Relaxed structures from a DFT study of AlH2I adsorbed on Al-terminated Al3Ti(110)

They can include metastable forms and reference structures, such as a clean host or a free molecule. Learned potentials proposed many of the starting structures, and made any amorphous part.

A slab (Al67H2ITi18), relaxed in rev-vdW-DF2 with the first 48 atoms held:
88
Lattice="10.842 0 0 -2.7105 12.9145 0 0 0 25" pbc="T T F"
Al 1.355 2.152 6
Al 4.066 2.152 6
Al 6.776 2.152 6
Al 9.487 2.152 6
Al -1.355 6.457 6
Al 1.355 6.457 6
Al 4.066 6.457 6
Al 6.776 6.457 6
Al -1.355 10.762 6
Al 1.355 10.762 6
Al 4.066 10.762 6
Al 6.776 10.762 6
Al 0 0 7.355
Ti 2.711 0 7.355
Al 5.421 0 7.355
Ti 8.132 0 7.355
Ti 0 4.305 7.355
Al 2.71 4.305 7.355
Ti 5.421 4.305 7.355
Al 8.132 4.305 7.355
Al 0 8.61 7.355
Ti 2.711 8.61 7.355
Al 5.421 8.61 7.355
Ti 8.131 8.61 7.355
Al 1.355 2.152 8.71
Al 4.066 2.152 8.71
Al 6.776 2.152 8.71
Al 9.487 2.152 8.71
Al -1.355 6.457 8.71
Al 1.355 6.457 8.71
Al 4.066 6.457 8.71
Al 6.776 6.457 8.71
Al -1.355 10.762 8.71
Al 1.355 10.762 8.71
Al 4.066 10.762 8.71
Al 6.776 10.762 8.71
Ti 0 0 10.066
Al 2.711 0 10.066
Ti 5.421 0 10.066
Al 8.132 0 10.066
Al 0 4.305 10.066
Ti 2.71 4.305 10.066
Al 5.421 4.305 10.066
Ti 8.132 4.305 10.066
Ti 0 8.61 10.066
Al 2.711 8.61 10.066
Ti 5.421 8.61 10.066
Al 8.131 8.61 10.066
Al 6.772 2.144 11.409
Al 9.491 2.149 11.414
Al 1.358 2.16 11.391
Al 4.061 2.158 11.386
Al -1.354 6.457 11.411
Al 1.353 6.46 11.411
Al 4.066 6.463 11.409
Al 6.776 6.458 11.412
Al -1.354 10.76 11.407
Al 1.356 10.759 11.406
Al 4.065 10.757 11.402
Al 6.778 10.758 11.381
Ti 5.423 12.907 12.72
Ti 2.713 0.004 12.769
Ti 0.008 4.303 12.782
Ti 5.411 4.307 12.775
Ti 2.706 8.62 12.79
Ti 8.132 8.614 12.786
Al 0.012 0.035 12.915
Al 5.419 0.018 12.938
Al 2.709 4.329 12.957
Al 8.134 4.263 13.031
Al -0.003 8.609 12.972
Al 5.419 8.638 13.003
Al 1.38 2.159 14.033
Al 4.034 2.162 14.025
Al 6.794 10.802 14.013
Al 6.704 2.199 14.14
Al 1.352 6.458 14.067
Al 4.07 6.461 14.065
Al 6.774 6.456 14.064
Al 9.482 6.456 14.064
Al -1.353 10.773 14.06
Al 1.351 10.768 14.057
Al 4.055 10.792 14.09
Al 9.553 2.155 14.162
Al 8.067 0.33 15.357
H 9.324 1.49 15.83
H 6.91 1.629 15.788
I 4.796 11.495 17.202

A slab (Al67H2ITi18), relaxed in rev-vdW-DF2 with the first 48 atoms held:
88
Lattice="10.842 0 0 -2.7105 12.9145 0 0 0 25" pbc="T T F"
Al 1.355 2.152 6
Al 4.066 2.152 6
Al 6.776 2.152 6
Al 9.487 2.152 6
Al -1.355 6.457 6
Al 1.355 6.457 6
Al 4.066 6.457 6
Al 6.776 6.457 6
Al -1.355 10.762 6
Al 1.355 10.762 6
Al 4.066 10.762 6
Al 6.776 10.762 6
Al 0 0 7.355
Ti 2.711 0 7.355
Al 5.421 0 7.355
Ti 8.132 0 7.355
Ti 0 4.305 7.355
Al 2.71 4.305 7.355
Ti 5.421 4.305 7.355
Al 8.132 4.305 7.355
Al 0 8.61 7.355
Ti 2.711 8.61 7.355
Al 5.421 8.61 7.355
Ti 8.131 8.61 7.355
Al 1.355 2.152 8.71
Al 4.066 2.152 8.71
Al 6.776 2.152 8.71
Al 9.487 2.152 8.71
Al -1.355 6.457 8.71
Al 1.355 6.457 8.71
Al 4.066 6.457 8.71
Al 6.776 6.457 8.71
Al -1.355 10.762 8.71
Al 1.355 10.762 8.71
Al 4.066 10.762 8.71
Al 6.776 10.762 8.71
Ti 0 0 10.066
Al 2.711 0 10.066
Ti 5.421 0 10.066
Al 8.132 0 10.066
Al 0 4.305 10.066
Ti 2.71 4.305 10.066
Al 5.421 4.305 10.066
Ti 8.132 4.305 10.066
Ti 0 8.61 10.066
Al 2.711 8.61 10.066
Ti 5.421 8.61 10.066
Al 8.131 8.61 10.066
Al 1.356 2.158 11.409
Al 4.066 2.153 11.412
Al 6.777 2.152 11.411
Al 9.485 2.156 11.41
Al -1.354 6.456 11.41
Al 1.354 6.452 11.393
Al 4.066 6.453 11.389
Al 6.776 6.455 11.407
Al -1.359 10.769 11.387
Al 1.352 10.756 11.411
Al 4.07 10.756 11.412
Al 6.78 10.768 11.388
Ti 2.71 8.603 12.727
Ti 2.701 0.001 12.777
Ti 8.141 -0.001 12.776
Ti -0.002 4.313 12.788
Ti 5.423 4.309 12.788
Ti 8.131 8.614 12.77
Al -0.008 8.636 12.929
Al 5.428 8.64 12.928
Al 0 0.023 12.955
Al 2.711 4.326 12.999
Al 8.131 4.305 12.975
Al 2.71 12.871 13.027
Al 1.341 6.489 14.043
Al 4.077 6.49 14.039
Al -1.385 10.77 14.027
Al 6.805 10.771 14.029
Al 6.773 2.148 14.062
Al 1.361 2.152 14.065
Al 4.065 2.151 14.065
Al 9.483 2.151 14.065
Al -1.357 6.466 14.064
Al 6.778 6.466 14.061
Al 1.284 10.789 14.151
Al 4.136 10.79 14.154
Al 2.708 8.951 15.376
H 1.498 10.204 15.803
H 3.918 10.202 15.805
I 2.706 7.287 17.339

A slab (Al67H2ITi18), relaxed in rev-vdW-DF2 with the first 48 atoms held:
88
Lattice="10.842 0 0 -2.7105 12.9145 0 0 0 25" pbc="T T F"
Al 1.355 2.152 6
Al 4.066 2.152 6
Al 6.776 2.152 6
Al 9.487 2.152 6
Al -1.355 6.457 6
Al 1.355 6.457 6
Al 4.066 6.457 6
Al 6.776 6.457 6
Al -1.355 10.762 6
Al 1.355 10.762 6
Al 4.066 10.762 6
Al 6.776 10.762 6
Al 0 0 7.355
Ti 2.711 0 7.355
Al 5.421 0 7.355
Ti 8.132 0 7.355
Ti 0 4.305 7.355
Al 2.71 4.305 7.355
Ti 5.421 4.305 7.355
Al 8.132 4.305 7.355
Al 0 8.61 7.355
Ti 2.711 8.61 7.355
Al 5.421 8.61 7.355
Ti 8.131 8.61 7.355
Al 1.355 2.152 8.71
Al 4.066 2.152 8.71
Al 6.776 2.152 8.71
Al 9.487 2.152 8.71
Al -1.355 6.457 8.71
Al 1.355 6.457 8.71
Al 4.066 6.457 8.71
Al 6.776 6.457 8.71
Al -1.355 10.762 8.71
Al 1.355 10.762 8.71
Al 4.066 10.762 8.71
Al 6.776 10.762 8.71
Ti 0 0 10.066
Al 2.711 0 10.066
Ti 5.421 0 10.066
Al 8.132 0 10.066
Al 0 4.305 10.066
Ti 2.71 4.305 10.066
Al 5.421 4.305 10.066
Ti 8.132 4.305 10.066
Ti 0 8.61 10.066
Al 2.711 8.61 10.066
Ti 5.421 8.61 10.066
Al 8.131 8.61 10.066
Al 1.356 2.148 11.384
Al 9.485 2.147 11.397
Al 4.066 2.15 11.407
Al 6.777 2.15 11.408
Al 9.482 6.45 11.41
Al 1.358 6.452 11.414
Al 4.069 6.465 11.389
Al 6.771 6.464 11.386
Al -1.355 10.763 11.412
Al 1.356 10.762 11.411
Al 4.064 10.766 11.411
Al 6.776 10.768 11.409
Ti 0 4.298 12.725
Ti 2.711 0.004 12.787
Ti 8.128 0.009 12.789
Ti 5.422 4.309 12.769
Ti 2.718 8.608 12.78
Ti 8.121 8.612 12.775
Al 2.72 4.337 12.921
Al 8.126 4.328 12.935
Al -0.001 0.024 13.001
Al 5.419 0 12.973
Al 0 8.566 13.027
Al 5.419 8.633 12.956
Al 1.369 2.189 14.023
Al 4.091 6.465 14.031
Al 6.743 6.466 14.025
Al 4.067 2.162 14.06
Al 6.773 2.16 14.061
Al 9.475 2.183 14.066
Al 9.412 6.497 14.145
Al -1.358 10.76 14.065
Al 1.35 10.759 14.063
Al 4.061 10.762 14.066
Al 6.781 10.764 14.065
Al 1.422 6.469 14.161
Al -0.044 4.642 15.371
H 1.198 5.843 15.82
H -1.218 5.932 15.793
I -0.372 2.95 17.294

A slab (Al67H2ITi18), relaxed in rev-vdW-DF2 with the first 48 atoms held:
88
Lattice="10.842 0 0 -2.7105 12.9145 0 0 0 25" pbc="T T F"
Al 1.355 2.152 6
Al 4.066 2.152 6
Al 6.776 2.152 6
Al 9.487 2.152 6
Al -1.355 6.457 6
Al 1.355 6.457 6
Al 4.066 6.457 6
Al 6.776 6.457 6
Al -1.355 10.762 6
Al 1.355 10.762 6
Al 4.066 10.762 6
Al 6.776 10.762 6
Al 0 0 7.355
Ti 2.711 0 7.355
Al 5.421 0 7.355
Ti 8.132 0 7.355
Ti 0 4.305 7.355
Al 2.71 4.305 7.355
Ti 5.421 4.305 7.355
Al 8.132 4.305 7.355
Al 0 8.61 7.355
Ti 2.711 8.61 7.355
Al 5.421 8.61 7.355
Ti 8.131 8.61 7.355
Al 1.355 2.152 8.71
Al 4.066 2.152 8.71
Al 6.776 2.152 8.71
Al 9.487 2.152 8.71
Al -1.355 6.457 8.71
Al 1.355 6.457 8.71
Al 4.066 6.457 8.71
Al 6.776 6.457 8.71
Al -1.355 10.762 8.71
Al 1.355 10.762 8.71
Al 4.066 10.762 8.71
Al 6.776 10.762 8.71
Ti 0 0 10.066
Al 2.711 0 10.066
Ti 5.421 0 10.066
Al 8.132 0 10.066
Al 0 4.305 10.066
Ti 2.71 4.305 10.066
Al 5.421 4.305 10.066
Ti 8.132 4.305 10.066
Ti 0 8.61 10.066
Al 2.711 8.61 10.066
Ti 5.421 8.61 10.066
Al 8.131 8.61 10.066
Al 1.351 2.149 11.413
Al 4.062 2.154 11.413
Al 6.772 2.153 11.413
Al 9.482 2.152 11.416
Al -1.35 6.453 11.382
Al 1.36 6.451 11.404
Al 4.067 6.456 11.387
Al 6.78 6.465 11.429
Al -1.349 10.766 11.385
Al 1.36 10.769 11.406
Al 4.067 10.763 11.386
Al 6.782 10.754 11.427
Ti 8.165 8.609 12.703
Ti 0 4.309 12.785
Ti 5.414 4.322 12.796
Ti 2.718 8.609 12.768
Ti -0.001 12.908 12.786
Ti 5.415 12.898 12.796
Al 0.027 8.611 12.906
Al 5.436 8.608 12.903
Al 5.417 0.012 12.968
Al 2.704 4.293 12.966
Al 8.133 4.33 13.03
Al 8.132 12.887 13.03
Al -1.332 6.497 14.016
Al 4.033 6.459 14.029
Al -1.329 10.723 14.02
Al 4.033 10.761 14.028
Al 9.485 2.148 14.07
Al 1.349 2.154 14.068
Al 4.067 2.156 14.07
Al 6.781 2.152 14.069
Al 1.351 6.47 14.06
Al 1.351 10.751 14.064
Al 6.742 6.471 14.19
Al 6.743 10.743 14.187
Al 7.804 8.61 15.369
H 6.739 7.248 15.801
H 6.742 9.974 15.802
I -1.306 8.608 17.259
